Relaxed structures: R-3m LiCoO2(10-14) on P4mm BaTiO3(100)

2 cells of LiCoO2(10-14) on 2 of BaTiO3(100), with [20-2-1] along [011]; the film is strained by +1.6% and −0.1% in the plane and −0.3% along its normal. The learned potential PET-MAD placed the film on the substrate, for up to three pairs of terminations. DFT then relaxed up to 6 Å on each side of the interface, with the rest of the substrate held and the rest of the film rigid, and the same atoms of each slab alone.

The interface (10 Ba, 18 Co, 18 Li, 66 O and 10 Ti atoms), relaxed in r2SCAN+rVV10:
122
Lattice="3.9762 4.0379 0 -3.9762 4.0379 0 0 0 50.4" pbc="T T F"
O -1.995 6.006 7.34
O 1.981 6.006 7.34
Ba 0.01 0.02 7.386
Ba 0.01 4.058 7.386
Ti -1.972 2.074 9.233
Ti 2.004 2.074 9.233
O -1.99 3.969 9.243
O 1.986 3.969 9.243
O -0.008 1.98 9.251
O -0.008 6.018 9.251
Ba 0.004 0.014 11.291
Ba 0.004 4.052 11.291
O -1.99 6.01 11.28
O 1.986 6.01 11.28
O 0 1.974 13.251
Ti -1.988 2.087 13.251
Ti 1.988 2.087 13.251
O -1.988 3.953 13.251
O 1.988 3.953 13.251
O 0 6.012 13.251
Ba 0 0.013 15.239
Ba 0 4.051 15.239
O -1.988 6.012 15.239
O 1.988 6.012 15.239
O 0 1.974 17.227
Ti -1.988 2.087 17.227
Ti 1.988 2.087 17.227
O -1.988 3.953 17.227
O 1.988 3.953 17.227
O 0 6.012 17.227
Ba 0 0.013 19.215
Ba 0 4.051 19.215
O -1.988 6.012 19.215
O 1.988 6.012 19.215
O 0.045 1.968 21.209
Ti -2.048 2.102 21.204
Ti 1.929 2.097 21.181
O -1.971 3.948 21.209
O 2.004 3.937 21.198
O 0.037 6.007 21.201
Ba 3.95 4.038 23.244
Ba -0.003 4.059 23.237
O -1.96 6.021 23.206
O 1.998 5.997 23.174
O 0.044 1.967 25.136
Ti -2.002 2.132 25.13
Ti 1.899 2.052 25.109
O -1.962 3.948 25.135
O 2.015 3.936 25.188
O 0.042 5.989 25.19
Co 2.036 3.961 27.132
O 1.963 5.886 27.088
Co 0.048 5.994 27.133
Li -0.011 1.822 27.184
Li -2.012 3.961 27.189
O -1.883 6.063 27.163
O -0.057 7.882 27.22
O 0.117 4.068 27.262
O 1.956 3.887 29.04
O -0.031 5.902 29.042
Li -1.937 1.97 29.143
Co 0.057 3.995 29.128
Co -1.94 6.004 29.131
Li 0.044 8.009 29.135
O 0.13 2.075 29.212
O -1.854 4.091 29.215
O -1.999 5.937 31.018
Co 0.064 1.997 31.114
O -0.012 3.915 31.058
Co -1.922 4.014 31.114
Li 2.047 4.017 31.113
Li 0.069 6.024 31.114
O -1.846 2.096 31.188
O -3.836 4.113 31.188
O -0.004 1.919 33.022
O -1.992 3.938 33.022
Co -1.915 2.015 33.093
Co -3.903 4.034 33.093
Li 0.074 4.034 33.092
Li -1.914 6.053 33.092
O 2.139 4.129 33.165
O 0.151 6.148 33.165
O 1.996 5.97 35.004
O 0.008 7.989 35.004
Li 0.086 2.027 35.074
Li -1.902 4.046 35.074
Co 2.073 4.046 35.075
O 0.164 4.141 35.147
Co 0.085 6.065 35.075
O -1.825 6.16 35.147
O 2.008 3.963 36.986
O 0.02 5.982 36.986
Li -1.89 2.04 37.056
O 0.176 2.135 37.129
Li -3.878 4.059 37.056
Co 0.098 4.059 37.057
O -1.812 4.154 37.129
Co -1.891 6.077 37.057
Co 0.11 2.052 39.039
O 0.033 3.976 38.968
Co -1.878 4.071 39.039
Li 2.099 4.071 39.038
O -1.956 5.995 38.968
Li 0.111 6.09 39.038
O -1.8 2.147 39.111
O -3.788 4.166 39.111
O 0.043 1.972 40.946
O -1.945 3.991 40.946
Co -1.861 2.079 41.033
Co -3.85 4.098 41.033
Li 0.093 4.06 41.059
O 2.202 4.209 41.131
Li -1.895 6.079 41.059
O 0.214 6.228 41.131
O -1.932 1.995 42.948
O -3.92 4.014 42.948
Co 2.1 4.098 42.954
Co 0.112 6.117 42.954
Li 0.179 2.134 43.054
Li -1.809 4.153 43.054
O 0.228 4.236 43.053
O -1.76 6.255 43.053

The strained slab of R-3m LiCoO2(10-14) alone (18 Co, 18 Li and 36 O atoms), relaxed in r2SCAN+rVV10:
72
Lattice="3.9762 4.0379 0 -3.9762 4.0379 0 0 0 30.24" pbc="T T F"
O 1.951 5.882 7.149
O -0.037 7.901 7.149
Li 0.015 1.919 7.17
Li -1.973 3.938 7.17
Co 2.072 4.008 7.249
Co 0.084 6.027 7.249
O 0.141 4.091 7.265
O -1.847 6.11 7.265
Li -1.898 2.014 9.141
O 1.967 3.892 9.081
Li -3.886 4.033 9.141
O -0.021 5.911 9.081
Co 0.066 4.003 9.168
Co -1.922 6.021 9.168
O 0.148 2.087 9.253
O -1.841 4.106 9.253
O 0.001 3.928 11.088
O -1.987 5.947 11.088
Co 0.076 2.007 11.156
O -1.837 2.105 11.226
Co -1.912 4.026 11.156
Li 2.062 4.024 11.176
O -3.825 4.124 11.226
Li 0.074 6.042 11.176
O 0.007 1.931 13.065
Co -1.904 2.026 13.136
O -1.981 3.95 13.065
Co -3.892 4.045 13.136
Li 0.085 4.045 13.135
Li -1.903 6.064 13.135
O 2.151 4.14 13.207
O 0.163 6.159 13.207
O 2.007 5.981 15.047
O 0.019 8 15.047
Li 0.098 2.039 15.117
Li -1.891 4.058 15.117
Co 2.085 4.057 15.118
Co 0.097 6.076 15.118
O 0.175 4.153 15.189
O -1.813 6.172 15.189
O 2.02 3.975 17.029
O 0.032 5.994 17.029
Li -1.878 2.051 17.099
Li -3.866 4.07 17.099
Co 0.109 4.07 17.1
Co -1.879 6.089 17.1
O 0.187 2.146 17.171
O -1.801 4.165 17.171
O 0.044 3.987 19.011
O -1.944 6.006 19.011
Co 0.121 2.063 19.082
Co -1.867 4.082 19.082
Li 2.11 4.082 19.081
Li 0.122 6.101 19.081
O -1.789 2.159 19.153
O -3.777 4.178 19.153
O 0.054 1.983 20.989
O -1.934 4.002 20.989
Co -1.85 2.09 21.076
Co -3.838 4.109 21.076
Li 0.105 4.071 21.102
Li -1.884 6.09 21.102
O 2.213 4.221 21.174
O 0.225 6.24 21.174
O -1.921 2.006 22.991
O -3.909 4.025 22.991
Co 2.111 4.109 22.997
Co 0.123 6.128 22.997
Li 0.19 2.146 23.096
Li -1.798 4.165 23.096
O 0.24 4.248 23.095
O -1.748 6.267 23.095
